Relaxed crystal structures

DyCoIn5 (P4/mmm), relaxed in r2SCAN:
{"group": "P4/mmm", "cell": {"a": 4.536, "c": 7.445}, "sites": [["Dy", "1a", 0, 0, 0], ["Co", "1b", 0, 0, 0.5], ["In", "1c", 0.5, 0.5, 0], ["In", "4i", 0, 0.5, 0.3071]]}

DyTl2In (P4/mmm), relaxed in r2SCAN:
{"group": "P4/mmm", "cell": {"a": 4.702, "c": 4.643}, "sites": [["Dy", "1a", 0, 0, 0], ["In", "1c", 0.5, 0.5, 0], ["Tl", "2e", 0, 0.5, 0.5]]}

DyMgIn (P-62m), relaxed in r2SCAN:
{"group": "P-62m", "cell": {"a": 7.494, "c": 4.655}, "sites": [["Dy", "3f", 0.5658, 0, 0], ["Mg", "3g", 0.2413, 0, 0.5], ["In", "2d", "1/3", "2/3", 0.5], ["In", "1a", 0, 0, 0]]}

DyInPb2 (P4/mmm), relaxed in r2SCAN:
{"group": "P4/mmm", "cell": {"a": 4.849, "c": 4.614}, "sites": [["Dy", "1a", 0, 0, 0], ["In", "1c", 0.5, 0.5, 0], ["Pb", "2e", 0, 0.5, 0.5]]}

DyTl2In2 (Cmmm), relaxed in r2SCAN:
{"group": "Cmmm", "cell": {"a": 4.683, "b": 24.055, "c": 4.628}, "sites": [["In", "2b", 0.5, 0, 0], ["In", "2d", 0, 0, 0.5], ["Dy", "4i", 0, 0.0937, 0], ["In", "4j", 0, 0.408, 0.5], ["Tl", "4j", 0, 0.1989, 0.5], ["Tl", "4i", 0, 0.3036, 0]]}

DyTl4 (Cmmm), relaxed in r2SCAN:
{"group": "Cmmm", "cell": {"a": 4.701, "b": 24.412, "c": 4.721}, "sites": [["Tl", "2b", 0.5, 0, 0], ["Tl", "2d", 0, 0, 0.5], ["Dy", "4i", 0, 0.0945, 0], ["Tl", "4j", 0, 0.4037, 0.5], ["Tl", "4j", 0, 0.1998, 0.5], ["Tl", "4i", 0, 0.3007, 0]]}

DyCd2In (P4/mmm), relaxed in r2SCAN:
{"group": "P4/mmm", "cell": {"a": 4.512, "c": 4.638}, "sites": [["Dy", "1a", 0, 0, 0], ["In", "1c", 0.5, 0.5, 0], ["Cd", "2e", 0, 0.5, 0.5]]}

Dy2Tl5In (P4/mmm), relaxed in r2SCAN:
{"group": "P4/mmm", "cell": {"a": 4.733, "c": 9.28}, "sites": [["Dy", "1a", 0, 0, 0], ["Dy", "1b", 0, 0, 0.5], ["In", "1c", 0.5, 0.5, 0], ["Tl", "1d", 0.5, 0.5, 0.5], ["Tl", "4i", 0, 0.5, 0.2468]]}

Dy2Tl5In (I4/mmm), relaxed in r2SCAN:
{"group": "I4/mmm", "cell": {"a": 6.661, "c": 9.369}, "sites": [["In", "2a", 0, 0, 0], ["Tl", "2b", 0, 0, 0.5], ["Dy", "4c", 0, 0.5, 0], ["Tl", "8f", 0.25, 0.25, 0.25]]}

Dy2Tl5In (Amm2), relaxed in r2SCAN:
{"group": "Amm2", "cell": {"a": 5.349, "b": 6.747, "c": 11.587}, "sites": [["Dy", "2a", 0, 0, 0], ["In", "2a", 0, 0, 0.5029], ["Tl", "4d", 0, 0.2507, 0.2498], ["Dy", "2b", 0.5, 0, 0.3296], ["Tl", "2b", 0.5, 0, 0.8293], ["Tl", "4e", 0.5, 0.2466, 0.579]]}
